Relaxed structures: Fd-3m Ge(110) on Pm-3m SrTiO3(100)

2 cells of Ge(110) on 3 of SrTiO3(100), with [1-10] along [010]; the film is strained by +3.5% and −2.5% in the plane and −0.6% along its normal. The learned potential PET-MAD placed the film on the substrate, for up to three pairs of terminations. DFT then relaxed up to 6 Å on each side of the interface, with the rest of the substrate held and the rest of the film rigid, and the same atoms of each slab alone.

The interface (Ge44H4O45Sr15Ti15), relaxed in r2SCAN+rVV10:
123
Lattice="3.902 0 0 0 11.7059 0 0 0 56" pbc="T T F"
O 1.989 0.035 7.221
O 0.046 1.98 7.227
O 1.989 3.937 7.221
O 0.046 5.881 7.227
O 1.989 7.839 7.221
O 0.046 9.783 7.227
Ti 1.89 1.905 7.315
Ti 1.89 5.806 7.315
Ti 1.89 9.708 7.315
Sr 3.867 3.886 9.055
Sr 3.867 7.787 9.055
Sr 3.867 11.69 9.055
O 1.97 1.957 9.156
O 1.97 5.859 9.156
O 1.97 9.761 9.156
O 1.979 0.001 11.107
Ti 1.908 1.948 11.123
O 0.022 1.952 11.106
O 1.979 3.902 11.107
Ti 1.908 5.85 11.123
O 0.022 5.854 11.106
O 1.979 7.804 11.107
O 0.022 9.756 11.106
Ti 1.908 9.752 11.123
Sr 0 0 13.045
O 1.951 1.951 13.045
Sr 0 3.902 13.045
O 1.951 5.853 13.045
Sr 0 7.804 13.045
O 1.951 9.755 13.045
O 1.951 0 14.996
O 0 1.951 14.996
Ti 1.951 1.951 14.996
O 1.951 3.902 14.996
O 0 5.853 14.996
Ti 1.951 5.853 14.996
O 1.951 7.804 14.996
O 0 9.755 14.996
Ti 1.951 9.755 14.996
Sr 0 0 16.947
O 1.951 1.951 16.947
Sr 0 3.902 16.947
O 1.951 5.853 16.947
Sr 0 7.804 16.947
O 1.951 9.755 16.947
O 1.951 0 18.898
O 0 1.951 18.898
Ti 1.951 1.951 18.898
O 1.951 3.902 18.898
O 0 5.853 18.898
Ti 1.951 5.853 18.898
O 1.951 7.804 18.898
O 0 9.755 18.898
Ti 1.951 9.755 18.898
O 1.951 2.069 20.817
Sr 0 3.792 20.823
O 1.951 9.68 20.806
Sr 0 11.665 20.83
O 1.951 5.842 20.943
Sr 3.901 7.927 20.851
O 1.951 0.003 22.638
O 0 1.965 22.73
Ti 1.951 1.857 22.841
Ti 1.95 5.874 22.757
O 0 9.758 22.759
O 1.951 7.771 22.913
Ti 1.949 9.725 22.899
O 1.951 3.984 23.002
O 0 5.868 23.144
Sr 0.001 3.683 24.618
O 1.951 1.818 24.679
O 1.95 9.929 24.683
Sr 3.901 11.666 24.672
Sr 3.898 7.929 24.991
O 1.947 6.652 25.826
Ge 1.945 5.914 27.495
Ge 3.895 4.442 27.569
Ge 3.897 10.364 27.587
Ge 1.946 11.677 28.2
Ge 1.944 7.514 29.468
Ge 1.944 1.831 29.71
Ge 3.895 3.277 29.68
Ge 3.895 8.984 29.662
Ge 1.944 0.247 31.638
Ge 1.944 6.168 31.575
Ge 3.895 10.479 31.615
Ge 3.895 4.696 31.658
Ge 1.943 1.733 33.613
Ge 3.895 3.208 33.613
Ge 1.943 7.586 33.613
Ge 3.895 9.062 33.613
Ge 1.944 0.282 35.601
Ge 3.894 4.659 35.601
Ge 1.944 6.135 35.601
Ge 3.894 10.512 35.601
Ge 1.943 1.733 37.589
Ge 3.895 3.208 37.589
Ge 1.943 7.586 37.589
Ge 3.895 9.062 37.589
Ge 1.944 0.282 39.576
Ge 3.894 4.659 39.576
Ge 1.944 6.135 39.576
Ge 3.894 10.512 39.576
Ge 1.943 1.733 41.564
Ge 3.895 3.208 41.564
Ge 1.943 7.586 41.564
Ge 3.895 9.062 41.564
Ge 1.946 0.282 43.549
Ge 1.946 6.135 43.549
Ge 3.898 4.657 43.551
Ge 3.898 10.51 43.551
Ge 1.948 1.735 45.533
Ge 3.9 3.205 45.534
Ge 1.948 7.588 45.533
Ge 3.9 9.058 45.534
Ge 1.948 0.256 47.473
Ge 3.899 4.685 47.472
Ge 1.948 6.109 47.473
Ge 3.899 10.538 47.472
H 0 3.82 48.746
H 0 9.673 48.746
H 1.951 1.116 48.751
H 1.951 6.969 48.751

The strained slab of Fd-3m Ge(110) alone (Ge44H4), relaxed in r2SCAN+rVV10:
48
Lattice="3.902 0 0 0 11.7059 0 0 0 34.56" pbc="T T F"
Ge 3.884 4.443 6.604
Ge 3.884 10.296 6.604
Ge 1.934 5.697 7.38
Ge 1.934 11.55 7.381
Ge 3.887 3.235 8.827
Ge 3.887 9.088 8.827
Ge 1.936 1.757 8.865
Ge 1.936 7.61 8.865
Ge 1.937 0.267 10.868
Ge 3.888 4.639 10.853
Ge 1.937 6.12 10.868
Ge 3.888 10.492 10.853
Ge 1.939 1.728 12.857
Ge 3.89 3.204 12.857
Ge 1.939 7.581 12.857
Ge 3.89 9.057 12.857
Ge 1.939 0.278 14.845
Ge 3.89 4.655 14.845
Ge 1.939 6.13 14.845
Ge 3.89 10.508 14.845
Ge 1.939 1.728 16.833
Ge 3.89 3.204 16.833
Ge 1.939 7.581 16.833
Ge 3.89 9.057 16.833
Ge 1.939 0.278 18.821
Ge 3.89 4.655 18.821
Ge 1.939 6.13 18.821
Ge 3.89 10.508 18.821
Ge 1.939 1.728 20.809
Ge 3.89 3.204 20.809
Ge 1.939 7.581 20.809
Ge 3.89 9.057 20.809
Ge 1.942 0.277 22.794
Ge 3.893 4.653 22.795
Ge 1.942 6.13 22.794
Ge 3.893 10.506 22.795
Ge 1.943 1.731 24.778
Ge 3.895 3.201 24.778
Ge 1.943 7.584 24.778
Ge 3.895 9.054 24.778
Ge 1.944 0.252 26.717
Ge 3.895 4.681 26.716
Ge 1.944 6.105 26.717
Ge 3.895 10.534 26.716
H 1.946 1.111 27.995
H 3.897 3.816 27.99
H 1.946 6.964 27.995
H 3.897 9.669 27.99

The interface (Ge44H4O45Sr15Ti15), relaxed in r2SCAN+rVV10:
123
Lattice="3.902 0 0 0 11.7059 0 0 0 56" pbc="T T F"
O 1.948 1.948 7.397
O 1.948 5.85 7.397
O 1.948 9.752 7.397
Sr 0.004 0.002 7.605
Sr 0.004 3.904 7.605
Sr 0.004 7.806 7.605
O 3.901 1.949 9.343
Ti 1.952 1.952 9.297
O 1.95 3.9 9.342
Ti 1.952 5.854 9.297
O 3.901 5.851 9.343
O 1.95 7.802 9.342
Ti 1.952 9.756 9.297
O 3.901 9.753 9.343
O 1.95 11.704 9.342
O 1.95 1.949 11.308
O 1.95 5.851 11.308
O 1.95 9.753 11.308
Sr 0.002 0.001 11.351
Sr 0.002 3.903 11.351
Sr 0.002 7.805 11.351
O 1.951 0 13.243
O 0 1.951 13.243
Ti 1.951 1.951 13.243
O 1.951 3.902 13.243
O 0 5.853 13.243
Ti 1.951 5.853 13.243
O 1.951 7.804 13.243
O 0 9.755 13.243
Ti 1.951 9.755 13.243
Sr 0 0 15.194
O 1.951 1.951 15.194
Sr 0 3.902 15.194
O 1.951 5.853 15.194
Sr 0 7.804 15.194
O 1.951 9.755 15.194
O 1.951 0 17.145
O 0 1.951 17.145
Ti 1.951 1.951 17.145
O 1.951 3.902 17.145
O 0 5.853 17.145
Ti 1.951 5.853 17.145
O 1.951 7.804 17.145
O 0 9.755 17.145
Ti 1.951 9.755 17.145
Sr 0 0 19.096
O 1.951 1.951 19.096
Sr 0 3.902 19.096
O 1.951 5.853 19.096
Sr 0 7.804 19.096
O 1.951 9.755 19.096
O 1.938 0.002 21.014
Ti 1.973 1.911 21.049
O 3.89 1.968 21.03
Ti 1.964 5.834 21.029
O 1.941 7.802 21.026
O 3.889 9.748 21.027
Ti 1.98 9.751 21.032
O 1.942 3.927 21.062
O 3.896 5.863 21.089
O 1.925 1.932 22.973
Sr 0.011 3.776 23.014
Sr 0.03 7.873 22.965
O 1.917 9.761 22.96
O 1.945 5.936 23.067
Sr 0.044 11.667 23.091
O 1.938 4.007 24.727
O 3.865 9.713 24.828
Ti 2.039 1.827 24.916
O 3.866 1.961 24.869
Ti 1.947 5.829 24.908
O 1.94 7.762 24.871
Ti 2.07 9.657 24.901
O 1.937 11.703 24.936
O 3.887 5.78 25.579
Ge 1.915 3.357 27.201
Ge 3.869 4.876 27.294
Ge 1.863 9.674 27.581
Ge 3.813 10.927 28.163
Ge 3.857 6.531 29.238
Ge 1.904 8.008 29.374
Ge 1.903 2.484 29.521
Ge 3.852 1.069 29.62
Ge 3.844 5.269 31.392
Ge 1.897 9.499 31.372
Ge 3.848 10.999 31.41
Ge 1.893 3.832 31.509
Ge 3.841 0.813 33.411
Ge 1.89 2.289 33.411
Ge 3.841 6.666 33.411
Ge 1.89 8.142 33.411
Ge 1.89 3.739 35.399
Ge 3.841 5.215 35.399
Ge 1.89 9.592 35.399
Ge 3.841 11.068 35.399
Ge 3.841 0.813 37.386
Ge 1.89 2.289 37.386
Ge 3.841 6.666 37.386
Ge 1.89 8.142 37.386
Ge 1.89 3.739 39.374
Ge 3.841 5.215 39.374
Ge 1.89 9.592 39.374
Ge 3.841 11.068 39.374
Ge 3.841 0.813 41.362
Ge 1.89 2.289 41.362
Ge 3.841 6.666 41.362
Ge 1.89 8.142 41.362
Ge 1.893 3.737 43.349
Ge 3.844 5.215 43.347
Ge 1.893 9.59 43.349
Ge 3.844 11.068 43.347
Ge 3.845 0.815 45.331
Ge 1.895 2.286 45.332
Ge 3.845 6.668 45.331
Ge 1.895 8.139 45.332
Ge 1.895 3.765 47.27
Ge 3.845 5.189 47.271
Ge 1.895 9.618 47.27
Ge 3.845 11.043 47.271
H 3.849 0.196 48.549
H 1.897 2.9 48.544
H 3.849 6.049 48.549
H 1.897 8.753 48.544
